Relaxed structures from a DFT study of C on As's site at the As core of the 30° Shockley partial in GaAs (F-43m)

They can include metastable forms and reference structures, such as a clean host or a free molecule. Learned potentials proposed many of the starting structures, and made any amorphous part.

The defect in the dipole's cell (As287CGa288, charge -1), relaxed in r2SCAN:
576
Lattice="21.4436 -19.6645 0.9696 20.3312 19.6645 -0.8532 0 0 16.0337" pbc="T T T"
As 12.495 9.405 -0.358
Ga 28.759 10.293 -0.287
As 17.186 6.114 -0.184
As 24.161 6.133 -0.155
Ga 19.508 6.931 -0.153
Ga 26.469 6.963 -0.209
As 19.488 9.387 -0.162
As 26.457 9.42 -0.209
Ga 14.831 10.214 -0.231
Ga 21.806 10.203 -0.156
As 14.859 12.676 -0.203
Ga 17.236 3.656 -0.121
Ga 24.219 3.678 -0.104
As 21.81 12.657 -0.117
Ga 17.192 13.488 -0.128
Ga 24.122 13.473 -0.143
As 24.158 15.925 -0.065
As 17.261 15.944 -0.042
Ga 19.597 16.775 -0.013
As 12.924 -0.575 0.144
Ga 15.154 0.352 0.052
Ga 26.855 -2.857 0.231
Ga 12.603 -3.099 0.329
As 31.645 -3.583 0.392
Ga 31.624 -6.065 0.495
Ga 10.733 -5.869 0.476
C 10.731 -3.865 0.467
As 8.467 -6.932 0.6
Ga 6.135 -2.935 0.729
Ga 34.003 -2.806 0.863
As 6.15 -0.452 0.869
Ga 3.921 0.433 0.974
As 41.23 -0.425 1.105
Ga 38.94 0.412 1.165
As 4.228 2.878 1.21
As 34.164 -0.362 1.28
Ga 6.596 3.666 1.273
As 6.642 6.13 1.374
Ga 34.488 3.757 1.504
As 34.523 6.2 1.531
Ga 8.984 6.924 1.561
Ga 11.329 10.254 1.619
As 11.426 2.793 1.687
As 32.189 2.999 1.67
As 13.688 6.122 1.722
Ga 29.909 7.011 1.665
As 29.892 9.45 1.69
As 9.61 -0.691 1.76
Ga 13.736 3.661 1.796
Ga 27.678 3.686 1.842
As 27.624 6.142 1.785
Ga 16.015 6.94 1.805
Ga 22.993 6.938 1.848
As 16.002 9.399 1.786
As 22.968 9.39 1.843
Ga 18.328 10.211 1.84
Ga 25.28 10.209 1.801
As 25.276 12.656 1.839
As 30.041 -0.406 1.947
As 18.424 2.85 1.906
As 25.381 2.858 1.903
Ga 20.737 3.667 1.914
As 20.679 6.121 1.859
As 18.345 12.668 1.879
Ga 20.667 13.485 1.899
As 23.213 -0.42 2.04
Ga 25.514 0.405 2.001
As 20.724 15.941 1.984
Ga 23.045 16.768 1.964
Ga 9.761 -3.164 2.109
As 16.258 -0.424 2.109
Ga 11.766 0.371 2.059
Ga 18.556 0.399 2.061
As 18.733 -16.788 2.211
Ga 21.046 -15.958 2.181
As 21.03 -3.686 2.183
Ga 16.335 -2.878 2.185
Ga 23.344 -2.872 2.185
As 21.107 -13.503 2.253
Ga 16.496 -12.663 2.31
Ga 23.427 -12.687 2.264
As 16.497 -10.215 2.331
As 23.449 -10.229 2.289
Ga 18.805 -9.404 2.288
Ga 25.774 -9.416 2.333
As 18.781 -6.953 2.269
As 25.766 -6.958 2.303
Ga 21.092 -6.139 2.251
As 14.033 -3.711 2.265
As 28.049 -3.678 2.279
Ga 30.372 -2.819 2.317
Ga 11.855 -9.37 2.434
As 11.821 -6.919 2.433
Ga 14.133 -6.152 2.363
Ga 28.092 -6.134 2.376
Ga 32.168 0.658 2.371
As 30.45 -10.261 2.486
As 32.795 -6.933 2.536
Ga 7.247 -6.186 2.595
As 7.373 -3.754 2.633
Ga 7.531 0.366 2.746
Ga 35.138 -6.149 2.759
As 35.196 -3.691 2.846
Ga 37.554 -2.888 2.942
As 2.841 -0.429 2.982
Ga 0.558 0.418 3.042
As 37.792 -0.434 3.151
Ga 35.508 0.371 3.245
As 7.808 2.797 3.263
As 35.616 2.862 3.459
Ga 33.37 7.02 3.546
Ga 10.173 3.575 3.612
As 10.165 6.064 3.598
Ga 31.083 3.854 3.684
As 31.048 6.269 3.673
Ga 12.492 6.927 3.7
As 12.495 9.404 3.651
Ga 28.739 10.238 3.715
As 14.923 2.849 3.846
As 28.84 2.866 3.834
As 17.189 6.124 3.825
Ga 26.465 6.953 3.795
As 19.494 9.395 3.845
As 26.436 9.402 3.797
Ga 14.828 10.22 3.778
As 14.85 12.683 3.808
As 21.912 2.852 3.927
Ga 17.248 3.667 3.891
Ga 24.215 3.671 3.901
As 24.159 6.125 3.85
Ga 19.512 6.938 3.856
Ga 21.814 10.212 3.851
As 21.828 12.669 3.889
Ga 17.184 13.489 3.886
Ga 24.146 13.49 3.857
As 24.229 15.948 3.921
As 26.623 -0.42 4.049
Ga 22.049 0.4 4.033
Ga 28.909 0.385 3.971
As 17.243 15.945 3.979
Ga 19.574 16.774 4.001
As 19.754 -0.42 4.056
Ga 15.041 0.4 4.086
As 22.189 -16.784 4.178
Ga 17.579 -15.961 4.232
Ga 24.52 -15.957 4.189
As 17.535 -3.689 4.192
As 24.523 -3.692 4.213
Ga 19.844 -2.873 4.168
Ga 26.842 -2.865 4.247
As 12.726 -0.453 4.196
As 17.637 -13.502 4.297
As 24.586 -13.501 4.272
Ga 19.948 -12.683 4.265
Ga 26.92 -12.692 4.334
As 19.962 -10.226 4.29
Ga 15.34 -9.407 4.346
Ga 22.278 -9.411 4.288
As 15.32 -6.964 4.339
As 22.261 -6.956 4.266
Ga 17.617 -6.139 4.272
Ga 24.581 -6.145 4.29
Ga 12.93 -2.913 4.298
As 13.03 -10.204 4.41
As 26.952 -10.227 4.351
As 29.298 -6.932 4.407
As 10.625 -3.666 4.414
As 31.662 -3.58 4.397
Ga 29.286 -9.407 4.461
Ga 10.689 -6.132 4.475
Ga 31.63 -6.064 4.5
As 8.393 -6.984 4.594
Ga 6.242 -2.916 4.684
As 6.432 -0.446 4.822
Ga 34.046 -2.843 4.858
Ga 4.106 0.408 4.941
Ga 32.254 0.653 4.855
As 41.158 -0.425 5.135
Ga 38.871 0.416 5.207
As 4.258 2.868 5.207
As 34.38 -0.427 5.277
Ga 6.609 3.665 5.26
As 6.651 6.131 5.367
Ga 34.507 3.767 5.48
As 34.526 6.21 5.533
As 32.227 2.979 5.633
Ga 8.99 6.927 5.561
Ga 11.33 10.257 5.626
As 11.387 2.783 5.719
As 13.678 6.114 5.736
Ga 29.901 7.011 5.704
As 29.888 9.446 5.711
Ga 13.722 3.649 5.815
Ga 27.667 3.685 5.821
As 27.615 6.14 5.794
Ga 16.01 6.937 5.813
As 16.001 9.396 5.792
Ga 18.329 10.21 5.846
Ga 25.274 10.2 5.813
As 30.239 -0.349 5.941
As 18.435 2.857 5.913
As 25.371 2.855 5.913
Ga 20.745 3.67 5.921
As 20.681 6.123 5.866
Ga 22.994 6.936 5.854
As 22.964 9.388 5.852
As 25.266 12.648 5.852
As 18.351 12.667 5.882
Ga 20.674 13.487 5.9
Ga 23.067 16.778 5.947
Ga 18.583 0.406 6.035
Ga 25.474 0.402 6.039
As 20.742 15.944 5.975
As 16.295 -0.423 6.058
As 23.183 -0.424 6.067
As 18.717 -16.785 6.224
Ga 21.035 -15.956 6.192
As 21.019 -3.686 6.192
Ga 16.397 -2.877 6.203
Ga 23.333 -2.875 6.194
As 21.101 -13.499 6.263
Ga 16.5 -12.662 6.317
Ga 23.422 -12.678 6.273
As 16.497 -10.215 6.343
As 23.448 -10.221 6.297
Ga 18.804 -9.401 6.298
Ga 25.776 -9.408 6.342
As 18.779 -6.949 6.281
As 25.773 -6.948 6.311
Ga 14.156 -6.163 6.345
Ga 21.09 -6.139 6.263
As 14.111 -3.712 6.29
As 28.07 -3.658 6.284
Ga 30.398 -2.782 6.315
Ga 11.626 0.376 6.267
Ga 11.875 -9.435 6.435
As 11.86 -6.999 6.435
Ga 28.102 -6.12 6.382
As 30.452 -10.259 6.491
As 32.792 -6.931 6.546
Ga 7.242 -6.217 6.627
Ga 9.54 -3.02 6.585
As 7.24 -3.777 6.712
Ga 35.133 -6.146 6.779
As 35.182 -3.686 6.883
As 2.883 -0.418 6.92
Ga 37.536 -2.875 6.964
Ga 0.592 0.418 6.996
Ga 7.364 0.429 6.954
As 37.708 -0.413 7.207
As 9.523 -0.628 7.259
Ga 35.412 0.454 7.337
As 7.765 2.852 7.295
As 35.596 2.915 7.48
Ga 10.155 3.602 7.638
As 10.157 6.083 7.609
Ga 33.369 7.002 7.564
Ga 31.083 3.733 7.671
As 31.067 6.185 7.673
Ga 12.491 6.935 7.71
As 12.497 9.409 7.658
Ga 28.726 10.228 7.729
As 28.81 2.886 7.833
As 17.196 6.134 7.833
Ga 26.457 6.939 7.808
As 26.428 9.389 7.808
Ga 14.833 10.217 7.785
As 14.861 12.679 7.813
Ga 28.994 0.442 7.906
As 14.946 2.854 7.852
As 21.909 2.851 7.94
Ga 17.257 3.682 7.895
Ga 24.214 3.67 7.913
As 24.15 6.122 7.862
Ga 19.516 6.942 7.864
As 19.492 9.396 7.855
Ga 21.81 10.209 7.861
As 21.815 12.664 7.899
Ga 17.195 13.49 7.888
Ga 24.128 13.477 7.872
As 24.157 15.932 7.948
As 26.692 -0.409 8.026
As 17.27 15.947 7.975
Ga 19.608 16.777 8.004
As 19.714 -0.417 8.077
Ga 15.206 0.413 8.067
Ga 22.015 0.398 8.056
As 22.198 -16.785 8.176
Ga 17.58 -15.955 8.25
Ga 24.529 -15.958 8.187
As 17.55 -3.685 8.225
As 24.526 -3.684 8.22
Ga 19.852 -2.869 8.189
Ga 26.85 -2.858 8.248
As 12.963 -0.459 8.161
As 17.635 -13.497 8.31
As 24.59 -13.501 8.27
Ga 19.946 -12.679 8.276
Ga 26.925 -12.698 8.335
As 19.962 -10.222 8.299
Ga 22.279 -9.407 8.298
As 22.265 -6.952 8.275
Ga 17.611 -6.139 8.286
Ga 24.586 -6.139 8.298
Ga 12.983 -2.923 8.311
As 13.023 -10.216 8.444
As 26.952 -10.232 8.357
Ga 15.333 -9.409 8.358
As 15.308 -6.96 8.351
As 29.294 -6.935 8.416
As 31.644 -3.582 8.409
Ga 29.285 -9.41 8.468
Ga 10.732 -6.3 8.487
Ga 31.624 -6.065 8.511
As 10.751 -3.891 8.495
As 8.394 -7.006 8.615
Ga 6.122 -2.903 8.741
Ga 34.004 -2.804 8.88
As 6.153 -0.427 8.885
Ga 3.915 0.439 8.991
As 41.233 -0.422 9.122
Ga 38.942 0.412 9.181
As 4.227 2.884 9.227
As 34.163 -0.36 9.298
Ga 6.589 3.686 9.292
As 6.639 6.145 9.39
Ga 34.486 3.762 9.527
As 34.518 6.206 9.559
Ga 8.985 6.929 9.578
Ga 11.33 10.255 9.636
As 11.428 2.806 9.707
As 32.188 3.002 9.689
As 13.69 6.131 9.74
Ga 29.907 7.002 9.686
As 29.889 9.439 9.712
As 9.59 -0.635 9.793
Ga 13.742 3.673 9.817
As 27.62 6.136 9.804
Ga 16.018 6.946 9.823
As 16.004 9.404 9.804
Ga 25.275 10.203 9.823
As 18.428 2.856 9.924
As 25.378 2.855 9.922
Ga 20.74 3.67 9.933
Ga 27.676 3.68 9.862
As 20.679 6.123 9.877
Ga 22.992 6.936 9.868
As 22.964 9.389 9.861
Ga 18.33 10.215 9.857
As 18.348 12.672 9.895
As 25.271 12.653 9.858
Ga 20.671 13.488 9.916
As 30.04 -0.405 9.965
Ga 25.511 0.402 10.02
As 20.736 15.944 10.004
Ga 23.062 16.771 9.995
As 16.266 -0.417 10.129
As 23.21 -0.421 10.059
Ga 11.77 0.39 10.104
Ga 18.562 0.406 10.082
As 18.733 -16.787 10.227
Ga 21.047 -15.958 10.197
As 21.023 -3.684 10.209
Ga 16.395 -2.872 10.234
Ga 23.338 -2.872 10.206
As 21.106 -13.502 10.269
Ga 16.494 -12.663 10.33
Ga 23.427 -12.685 10.281
As 23.447 -10.227 10.305
Ga 18.803 -9.402 10.308
Ga 25.773 -9.416 10.35
As 25.764 -6.958 10.32
As 18.781 -6.95 10.29
Ga 21.092 -6.137 10.271
As 14.107 -3.706 10.333
As 28.047 -3.677 10.296
Ga 30.37 -2.818 10.333
As 16.495 -10.215 10.353
Ga 14.151 -6.159 10.369
Ga 28.09 -6.134 10.393
Ga 32.168 0.66 10.389
As 30.451 -10.258 10.502
Ga 11.874 -9.431 10.484
As 11.856 -6.993 10.515
Ga 9.574 -3.022 10.471
As 32.795 -6.932 10.552
Ga 7.246 -6.205 10.644
As 7.265 -3.761 10.694
Ga 35.139 -6.148 10.775
Ga 7.509 0.408 10.775
As 35.198 -3.69 10.861
Ga 37.557 -2.888 10.956
As 2.845 -0.425 11.002
Ga 0.56 0.418 11.059
As 37.793 -0.433 11.167
Ga 35.509 0.371 11.262
As 7.801 2.826 11.283
As 35.617 2.862 11.477
Ga 10.175 3.581 11.636
As 10.166 6.069 11.616
Ga 33.37 7.022 11.587
Ga 31.083 3.856 11.705
As 31.048 6.271 11.696
Ga 12.494 6.929 11.72
As 12.496 9.405 11.669
Ga 28.738 10.237 11.737
As 17.189 6.123 11.843
Ga 26.465 6.951 11.814
As 26.435 9.401 11.816
Ga 14.829 10.22 11.796
As 14.85 12.684 11.825
As 14.921 2.848 11.863
As 21.911 2.851 11.947
As 28.84 2.866 11.854
Ga 17.246 3.667 11.909
Ga 24.214 3.67 11.921
As 24.158 6.124 11.869
Ga 19.511 6.938 11.875
As 19.494 9.394 11.863
Ga 21.814 10.211 11.871
As 21.827 12.668 11.907
Ga 17.185 13.489 11.902
Ga 24.145 13.489 11.884
Ga 28.91 0.385 11.99
As 17.245 15.945 11.995
As 24.23 15.947 11.968
Ga 19.578 16.773 12.018
As 19.752 -0.42 12.077
As 26.623 -0.42 12.067
Ga 15.037 0.399 12.105
Ga 22.048 0.399 12.054
As 22.19 -16.783 12.195
Ga 24.52 -15.954 12.21
As 24.523 -3.692 12.232
Ga 19.845 -2.873 12.207
As 12.721 -0.454 12.225
Ga 17.58 -15.961 12.25
As 17.638 -13.502 12.316
As 24.586 -13.498 12.289
Ga 19.949 -12.682 12.282
As 19.962 -10.226 12.307
Ga 22.278 -9.411 12.306
As 22.26 -6.956 12.285
Ga 17.618 -6.139 12.296
Ga 24.581 -6.146 12.309
As 17.536 -3.688 12.253
Ga 12.926 -2.916 12.34
Ga 26.842 -2.865 12.265
Ga 26.92 -12.69 12.356
As 26.951 -10.226 12.37
Ga 15.339 -9.403 12.37
As 15.319 -6.959 12.361
As 29.298 -6.932 12.424
As 31.662 -3.581 12.413
As 13.03 -10.202 12.477
Ga 29.286 -9.407 12.479
Ga 10.687 -6.128 12.519
Ga 31.63 -6.064 12.517
As 8.392 -6.985 12.634
As 10.628 -3.663 12.598
Ga 6.24 -2.911 12.775
As 6.429 -0.443 12.845
Ga 34.046 -2.844 12.873
Ga 32.255 0.652 12.873
Ga 4.104 0.41 12.967
As 41.16 -0.425 13.152
Ga 38.872 0.415 13.223
As 4.256 2.869 13.227
As 34.381 -0.429 13.293
Ga 6.607 3.663 13.292
As 6.651 6.129 13.39
Ga 34.51 3.762 13.501
As 34.531 6.204 13.56
Ga 8.99 6.926 13.58
Ga 11.329 10.256 13.644
As 11.382 2.765 13.736
As 32.228 2.978 13.651
Ga 29.904 7.023 13.726
As 29.891 9.459 13.734
Ga 13.713 3.636 13.835
Ga 27.669 3.691 13.84
As 13.675 6.104 13.754
As 27.619 6.147 13.813
Ga 16.006 6.93 13.832
As 15.998 9.391 13.81
Ga 25.276 10.2 13.835
As 18.429 2.849 13.931
As 25.373 2.858 13.931
Ga 20.74 3.666 13.941
As 20.68 6.119 13.884
Ga 22.993 6.934 13.874
As 22.965 9.386 13.87
Ga 18.326 10.206 13.864
As 25.265 12.646 13.874
As 18.348 12.663 13.899
Ga 20.671 13.484 13.919
As 30.241 -0.35 13.958
As 20.734 15.941 13.998
Ga 23.057 16.774 13.979
As 16.283 -0.432 14.077
As 23.186 -0.423 14.085
Ga 18.574 0.399 14.056
Ga 25.476 0.404 14.058
As 18.72 -16.786 14.24
Ga 21.037 -15.956 14.21
As 21.026 -3.688 14.218
Ga 23.339 -2.874 14.216
As 21.102 -13.5 14.28
Ga 16.502 -12.66 14.336
Ga 23.422 -12.678 14.292
As 23.449 -10.221 14.314
Ga 18.806 -9.402 14.317
As 18.779 -6.951 14.303
As 25.774 -6.949 14.329
Ga 21.09 -6.14 14.284
As 28.072 -3.658 14.3
Ga 16.336 -2.884 14.254
Ga 30.4 -2.783 14.332
Ga 11.615 0.355 14.314
As 16.499 -10.212 14.364
Ga 25.777 -9.409 14.362
Ga 14.136 -6.144 14.355
Ga 28.103 -6.12 14.4
As 14.03 -3.703 14.376
As 30.452 -10.26 14.509
Ga 11.857 -9.368 14.488
As 11.83 -6.919 14.519
As 32.791 -6.931 14.563
Ga 7.236 -6.208 14.677
Ga 35.133 -6.146 14.796
As 7.316 -3.777 14.767
As 35.181 -3.687 14.898
Ga 9.698 -3.159 14.932
As 2.88 -0.421 14.94
Ga 37.535 -2.877 14.979
Ga 0.592 0.418 15.016
Ga 7.381 0.391 14.979
As 37.71 -0.416 15.223
As 9.533 -0.684 15.289
As 7.771 2.824 15.312
Ga 35.414 0.448 15.353
As 35.601 2.907 15.497
As 10.156 6.076 15.626
Ga 33.367 7.013 15.581
Ga 10.154 3.592 15.653
Ga 31.084 3.736 15.687
As 31.069 6.188 15.69
Ga 12.489 6.929 15.727
Ga 28.996 0.444 15.922
As 14.923 2.81 15.87
As 28.813 2.888 15.85
As 26.696 -0.409 16.043
As 21.912 2.854 15.957
As 19.715 -0.418 16.093
Ga 22.017 0.4 16.072
As 22.198 -16.785 16.195
Ga 24.528 -15.96 16.208
As 17.54 -3.689 16.243
As 24.534 -3.685 16.237
Ga 19.845 -2.87 16.207
Ga 17.581 -15.956 16.266
As 17.638 -13.499 16.326
As 24.59 -13.503 16.289
Ga 19.949 -12.681 16.293
As 19.966 -10.225 16.316
Ga 22.282 -9.409 16.316
As 22.268 -6.954 16.292
Ga 17.599 -6.143 16.304
Ga 24.588 -6.14 16.315
Ga 26.926 -12.702 16.357
As 26.953 -10.235 16.376
Ga 15.332 -9.396 16.375
As 15.294 -6.95 16.367
As 29.295 -6.936 16.434
As 13.022 -10.202 16.461
Ga 29.285 -9.412 16.486
